Relaxed surfaces of Pd3Zn23 (R3m)

Miller indices refer to the conventional cell with roughly a = 12.8 Å, c = 7.8 Å. A slab's termination, or an adsorbate's site, needn't be the most stable one. Unless it was free, the lattice is the bulk crystal's, which may come from another functional.

A (11-20) slab (6 Pd and 46 Zn atoms), relaxed in RPBE with the first 20 atoms held:
52
Lattice="8.086 0 0 2.6055 7.5111 0 0 0 26.1016" pbc="T T F"
Zn 2.776 7.163 11.24
Zn 3.437 2.432 11.384
Zn 7.261 5.173 11.427
Zn 5.595 0.419 11.453
Zn 8.481 2.379 11.468
Pd 4.409 5.04 11.494
Zn 5.453 7.458 11.829
Zn 1.772 4.707 11.944
Zn 5.932 2.962 12.346
Zn 4.401 1.033 13.756
Zn 7.318 1.086 13.756
Zn 1.828 1.726 13.756
Zn 3.625 3.762 13.756
Pd 8.111 3.756 13.756
Zn 5.943 5.477 13.756
Zn 8.606 6.364 13.756
Zn 3.449 6.495 13.756
Zn 5.932 2.962 15.166
Zn 1.772 4.707 15.568
Zn 5.453 7.458 15.683
Zn 0.996 2.084 6.859
Zn 3.634 2.568 6.919
Zn 5.667 0.335 6.964
Zn 1.691 4.731 7.039
Zn 7.142 5.495 7.048
Zn 6.371 2.882 7.072
Zn 4.506 5.022 7.091
Pd 2.85 0.08 7.313
Zn 2.847 7.099 7.557
Zn 8.231 3.733 9.064
Zn 4.392 1.074 9.197
Zn 1.75 1.348 9.429
Pd 7.126 1.272 9.397
Zn 2.892 4.262 9.411
Zn 5.579 6.142 9.422
Zn 8.878 6.245 9.42
Zn 5.566 3.44 9.658
Zn 5.61 0.376 16.024
Zn 8.537 2.337 16.006
Pd 4.405 5.033 16.068
Zn 7.238 5.23 16.103
Zn 3.407 2.469 16.187
Zn 2.763 7.138 16.258
Pd 7.15 1.284 18.001
Zn 5.581 3.434 17.979
Zn 2.795 4.24 18.237
Zn 5.716 6.235 18.239
Zn 8.698 6.265 18.222
Zn 1.854 1.499 18.284
Zn 8.235 3.695 18.381
Zn 4.496 1.019 18.478
Zn 3.161 6.779 18.954

A (11-20) slab (6 Pd and 46 Zn atoms), relaxed in RPBE with the first 26 atoms held:
52
Lattice="8.086 0 0 2.6055 7.5111 0 0 0 26.1016" pbc="T T F"
Zn 0.996 2.084 5.609
Zn 5.667 0.335 5.714
Zn 3.634 2.568 5.669
Zn 6.371 2.882 5.822
Zn 1.691 4.731 5.789
Zn 4.506 5.022 5.841
Zn 7.142 5.495 5.798
Pd 2.85 0.08 6.063
Zn 2.847 7.099 6.307
Zn 8.231 3.733 7.814
Zn 4.392 1.074 7.947
Pd 7.126 1.272 8.147
Zn 1.75 1.348 8.179
Zn 2.892 4.262 8.161
Zn 5.579 6.142 8.172
Zn 8.878 6.245 8.17
Zn 5.566 3.44 8.408
Zn 2.776 7.163 9.99
Zn 3.437 2.432 10.134
Zn 5.595 0.419 10.203
Zn 8.481 2.379 10.218
Pd 4.409 5.04 10.244
Zn 7.261 5.173 10.177
Zn 5.453 7.458 10.579
Zn 1.772 4.707 10.694
Zn 5.932 2.962 11.096
Zn 4.412 1.089 12.516
Zn 7.286 1.094 12.49
Zn 1.839 1.697 12.464
Pd 8.126 3.731 12.522
Zn 3.642 3.761 12.549
Zn 5.926 5.41 12.54
Zn 8.556 6.347 12.485
Zn 3.453 6.472 12.507
Zn 5.984 2.948 14.09
Zn 1.755 4.701 14.355
Zn 5.423 7.477 14.452
Zn 8.612 2.299 14.746
Zn 5.571 0.346 14.771
Pd 4.396 5.044 14.849
Zn 7.229 5.259 14.866
Zn 3.41 2.477 14.964
Zn 2.724 7.134 14.984
Pd 7.121 1.316 16.705
Zn 5.547 3.476 16.831
Zn 2.78 4.248 17.018
Zn 5.712 6.262 17.01
Zn 8.679 6.283 16.996
Zn 1.843 1.52 17.071
Zn 8.219 3.708 17.108
Zn 4.487 1.042 17.249
Zn 3.134 6.81 17.677

A (11-20) slab (6 Pd and 46 Zn atoms), relaxed in RPBE with the first 26 atoms held:
52
Lattice="8.086 0 0 2.6055 7.5111 0 0 0 26.1016" pbc="T T F"
Zn 3.161 6.779 5.897
Zn 4.496 1.019 6.373
Zn 8.235 3.695 6.47
Zn 1.854 1.499 6.567
Zn 2.795 4.24 6.615
Zn 5.716 6.235 6.613
Zn 8.698 6.265 6.629
Pd 7.15 1.284 6.851
Zn 5.581 3.434 6.873
Zn 2.763 7.138 8.594
Zn 3.407 2.469 8.664
Zn 7.238 5.23 8.748
Zn 5.61 0.376 8.828
Zn 8.537 2.337 8.846
Pd 4.405 5.033 8.784
Zn 5.453 7.458 9.169
Zn 1.772 4.707 9.284
Zn 5.932 2.962 9.685
Zn 4.401 1.033 11.096
Zn 7.318 1.086 11.096
Zn 1.828 1.726 11.096
Zn 3.625 3.762 11.096
Pd 8.111 3.756 11.096
Zn 5.943 5.477 11.096
Zn 8.606 6.364 11.096
Zn 3.449 6.495 11.096
Zn 5.914 2.968 12.477
Zn 1.753 4.754 12.919
Zn 5.496 7.451 13.036
Pd 4.399 5.043 13.313
Zn 5.806 0.372 13.374
Zn 8.4 2.329 13.404
Zn 3.37 2.469 13.454
Zn 7.267 5.185 13.491
Zn 2.926 7.04 14.092
Zn 5.538 3.403 15.16
Zn 2.883 4.287 15.446
Zn 5.544 6.113 15.444
Zn 4.378 1 15.546
Zn 1.783 1.483 15.466
Pd 7.124 1.289 15.578
Zn 8.796 6.269 15.563
Zn 8.21 3.758 15.795
Zn 2.831 7.091 17.384
Pd 2.838 0.096 17.531
Zn 6.343 2.955 17.777
Zn 4.501 5.034 17.771
Zn 7.142 5.534 17.845
Zn 5.582 0.43 17.893
Zn 3.624 2.577 17.883
Zn 1.699 4.696 17.857
Zn 0.97 2.091 18.004

A (11-20) slab with H added as an adsorbate (1 H, 6 Pd and 46 Zn atoms), relaxed in RPBE with the first 26 atoms held:
53
Lattice="2.6055 7.5111 0 -8.086 0 0 0 0 26.1016" pbc="T T F"
Zn -7.09 2.084 5.609
Zn -2.419 0.335 5.714
Zn -4.452 2.568 5.669
Zn -1.715 2.882 5.822
Zn -6.395 4.731 5.789
Zn -3.58 5.022 5.841
Zn -0.944 5.495 5.798
Pd -5.236 0.08 6.063
Zn -5.239 7.099 6.307
Zn 0.145 3.733 7.814
Zn -3.694 1.074 7.947
Pd -0.96 1.272 8.147
Zn -6.336 1.348 8.179
Zn -5.194 4.262 8.161
Zn -2.507 6.142 8.172
Zn 0.792 6.245 8.17
Zn -2.52 3.44 8.408
Zn -5.31 7.163 9.99
Zn -4.649 2.432 10.134
Zn -2.491 0.419 10.203
Zn 0.395 2.379 10.218
Pd -3.677 5.04 10.244
Zn -0.825 5.173 10.177
Zn -2.633 7.458 10.579
Zn -6.314 4.707 10.694
Zn -2.154 2.962 11.096
Zn -4.585 6.465 12.444
Zn -3.658 1.048 12.515
Zn -0.794 1.093 12.46
Zn -6.245 1.728 12.485
Zn -2.138 5.415 12.546
Pd 0.032 3.73 12.552
Zn -4.451 3.793 12.562
Zn 0.524 6.322 12.595
Zn -2.156 2.963 14.017
Zn -2.727 7.41 14.363
Zn -6.303 4.571 14.486
Zn -5.522 7.121 14.744
Zn 0.427 2.265 14.804
Zn -4.686 2.382 14.831
Zn -2.606 0.383 14.876
Zn -0.821 5.189 14.886
Pd -3.689 5.013 15.036
Pd -0.848 1.109 16.848
Zn -2.231 3.417 16.759
Zn -2.194 6.415 16.944
Zn -6.212 1.301 17.043
Zn 0.41 6.215 17.123
Zn 0.41 3.575 17.247
Zn -5.014 3.716 17.177
Zn -4.809 6.336 17.185
Zn -3.567 1.247 17.323
H 1.788 7.243 17.95

A (11-20) slab with H added as an adsorbate (1 H, 6 Pd and 46 Zn atoms), relaxed in RPBE with the first 26 atoms held:
53
Lattice="2.6055 7.5111 0 -8.086 0 0 0 0 26.1016" pbc="T T F"
Zn -7.09 2.084 5.609
Zn -2.419 0.335 5.714
Zn -4.452 2.568 5.669
Zn -1.715 2.882 5.822
Zn -6.395 4.731 5.789
Zn -3.58 5.022 5.841
Zn -0.944 5.495 5.798
Pd -5.236 0.08 6.063
Zn -5.239 7.099 6.307
Zn 0.145 3.733 7.814
Zn -3.694 1.074 7.947
Pd -0.96 1.272 8.147
Zn -6.336 1.348 8.179
Zn -5.194 4.262 8.161
Zn -2.507 6.142 8.172
Zn 0.792 6.245 8.17
Zn -2.52 3.44 8.408
Zn -5.31 7.163 9.99
Zn -4.649 2.432 10.134
Zn -2.491 0.419 10.203
Zn 0.395 2.379 10.218
Pd -3.677 5.04 10.244
Zn -0.825 5.173 10.177
Zn -2.633 7.458 10.579
Zn -6.314 4.707 10.694
Zn -2.154 2.962 11.096
Zn 0.474 6.355 12.441
Zn -0.813 1.125 12.535
Zn -6.265 1.649 12.51
Pd 0.04 3.742 12.485
Zn -4.485 3.778 12.505
Zn -2.181 5.435 12.502
Zn -3.654 1.064 12.591
Zn -4.675 6.5 12.551
Zn -2.164 2.86 14.193
Zn -6.33 4.876 14.389
Zn -2.463 7.396 14.63
Zn -0.853 5.148 14.746
Zn -4.823 2.511 14.768
Zn 0.491 2.497 14.764
Pd -3.703 5.057 14.754
Zn -2.375 0.095 14.91
Zn -5.134 7.343 15.121
Pd -1.06 1.549 16.684
Zn -2.329 3.95 16.85
Zn -3.821 1.334 16.977
Zn -5.074 4.003 17.017
Zn -6.442 1.586 17.135
Zn 0.387 3.963 17.098
Zn -3.597 6.386 17.247
Zn -0.97 6.247 17.328
Zn 1.681 6.358 17.297
H -2.289 2.284 17.734

A (11-20) slab (6 Pd and 46 Zn atoms), relaxed in RPBE with the first 26 atoms held:
52
Lattice="2.6055 7.5111 0 -8.086 0 0 0 0 26.1016" pbc="T T F"
Zn -7.09 2.084 5.609
Zn -2.419 0.335 5.714
Zn -4.452 2.568 5.669
Zn -1.715 2.882 5.822
Zn -6.395 4.731 5.789
Zn -3.58 5.022 5.841
Zn -0.944 5.495 5.798
Pd -5.236 0.08 6.063
Zn -5.239 7.099 6.307
Zn 0.145 3.733 7.814
Zn -3.694 1.074 7.947
Pd -0.96 1.272 8.147
Zn -6.336 1.348 8.179
Zn -5.194 4.262 8.161
Zn -2.507 6.142 8.172
Zn 0.792 6.245 8.17
Zn -2.52 3.44 8.408
Zn -5.31 7.163 9.99
Zn -4.649 2.432 10.134
Zn -2.491 0.419 10.203
Zn 0.395 2.379 10.218
Pd -3.677 5.04 10.244
Zn -0.825 5.173 10.177
Zn -2.633 7.458 10.579
Zn -6.314 4.707 10.694
Zn -2.154 2.962 11.096
Zn 0.473 6.356 12.447
Zn -6.264 1.643 12.493
Pd 0.046 3.741 12.486
Zn -4.483 3.77 12.496
Zn -2.17 5.429 12.505
Zn -4.659 6.498 12.535
Zn -3.653 1.06 12.598
Zn -0.825 1.128 12.554
Zn -2.144 2.853 14.254
Zn -6.321 4.863 14.372
Zn -2.471 7.392 14.638
Pd -3.691 5.033 14.721
Zn -4.813 2.496 14.756
Zn 0.508 2.491 14.753
Zn -0.848 5.169 14.767
Zn -2.394 0.139 14.93
Zn -5.151 7.306 15.062
Pd -0.976 1.504 16.661
Zn -2.307 3.851 16.933
Zn -6.345 1.504 17.04
Zn -5.055 3.981 17.03
Zn -3.62 1.525 17.12
Zn 0.347 3.88 17.18
Zn -3.627 6.335 17.192
Zn 1.639 6.31 17.225
Zn -1.01 6.341 17.296

A (11-20) slab with CO added as an adsorbate (1 C, 1 O, 6 Pd and 46 Zn atoms), relaxed in RPBE with the first 26 atoms held:
54
Lattice="2.6055 7.5111 0 -8.086 0 0 0 0 26.1016" pbc="T T F"
Zn -4.925 6.779 5.897
Zn -3.59 1.019 6.373
Zn 0.149 3.695 6.47
Zn -6.232 1.499 6.567
Zn -5.291 4.24 6.615
Zn -2.37 6.235 6.613
Zn 0.612 6.265 6.629
Pd -0.936 1.284 6.851
Zn -2.505 3.434 6.873
Zn -5.323 7.138 8.594
Zn -4.679 2.469 8.664
Zn -0.848 5.23 8.748
Zn -2.476 0.376 8.828
Zn 0.451 2.337 8.846
Pd -3.681 5.033 8.784
Zn -2.633 7.458 9.169
Zn -6.314 4.707 9.284
Zn -2.154 2.962 9.685
Zn -3.685 1.033 11.096
Zn -0.768 1.086 11.096
Zn -6.258 1.726 11.096
Zn -4.461 3.762 11.096
Pd 0.025 3.756 11.096
Zn -2.143 5.477 11.096
Zn 0.52 6.364 11.096
Zn -4.637 6.495 11.096
Zn -2.139 2.98 12.516
Zn -6.334 4.697 12.921
Zn -2.669 7.5 13.011
Zn 0.415 2.205 13.339
Pd -3.663 5.046 13.327
Zn -2.417 0.448 13.417
Zn -0.859 5.291 13.428
Zn -4.646 2.452 13.587
Zn -5.164 7.036 14.068
Zn -2.511 3.479 15.222
Zn 0.218 3.771 15.442
Zn -5.218 4.379 15.405
Zn 0.703 6.279 15.387
Pd -0.943 1.318 15.511
Zn -2.596 6.242 15.458
Zn -6.286 1.45 15.629
Zn -3.65 1.074 15.833
Zn -5.118 7.145 17.204
Zn -3.698 4.877 17.629
Zn -1.044 5.057 17.581
Zn 0.273 2.531 17.838
Zn -5.067 2.622 17.793
Zn 1.614 4.912 17.814
Pd -2.476 7.384 17.815
Zn -2.328 2.586 17.853
Zn 0.364 7.413 17.898
C -5.27 0 19.756
O -5.371 0.025 20.906

A (11-20) slab (6 Pd and 46 Zn atoms), relaxed in RPBE with the first 26 atoms held:
52
Lattice="2.6055 7.5111 0 -8.086 0 0 0 0 26.1016" pbc="T T F"
Zn -4.925 6.779 5.897
Zn -3.59 1.019 6.373
Zn 0.149 3.695 6.47
Zn -6.232 1.499 6.567
Zn -5.291 4.24 6.615
Zn -2.37 6.235 6.613
Zn 0.612 6.265 6.629
Pd -0.936 1.284 6.851
Zn -2.505 3.434 6.873
Zn -5.323 7.138 8.594
Zn -4.679 2.469 8.664
Zn -0.848 5.23 8.748
Zn -2.476 0.376 8.828
Zn 0.451 2.337 8.846
Pd -3.681 5.033 8.784
Zn -2.633 7.458 9.169
Zn -6.314 4.707 9.284
Zn -2.154 2.962 9.685
Zn -3.685 1.033 11.096
Zn -0.768 1.086 11.096
Zn -6.258 1.726 11.096
Zn -4.461 3.762 11.096
Pd 0.025 3.756 11.096
Zn -2.143 5.477 11.096
Zn 0.52 6.364 11.096
Zn -4.637 6.495 11.096
Zn -2.145 2.975 12.5
Zn -6.333 4.723 12.93
Zn -2.652 7.491 13.029
Pd -3.68 5.045 13.299
Zn -2.343 0.43 13.396
Zn 0.39 2.232 13.374
Zn -0.83 5.249 13.42
Zn -4.668 2.458 13.541
Zn -5.133 7.012 14.176
Zn -2.516 3.459 15.171
Zn -5.204 4.336 15.421
Zn -2.502 6.149 15.409
Zn 0.672 6.297 15.426
Pd -0.944 1.317 15.549
Zn 0.17 3.789 15.543
Zn -6.294 1.449 15.613
Zn -3.646 1.093 15.741
Zn -5.15 7.236 17.435
Pd -2.504 7.466 17.581
Zn -3.714 4.985 17.703
Zn -5.001 2.613 17.835
Zn -2.284 2.661 17.799
Zn 1.594 4.913 17.755
Zn -1.083 5.154 17.779
Zn 0.374 2.452 17.907
Zn 0.226 7.482 17.929
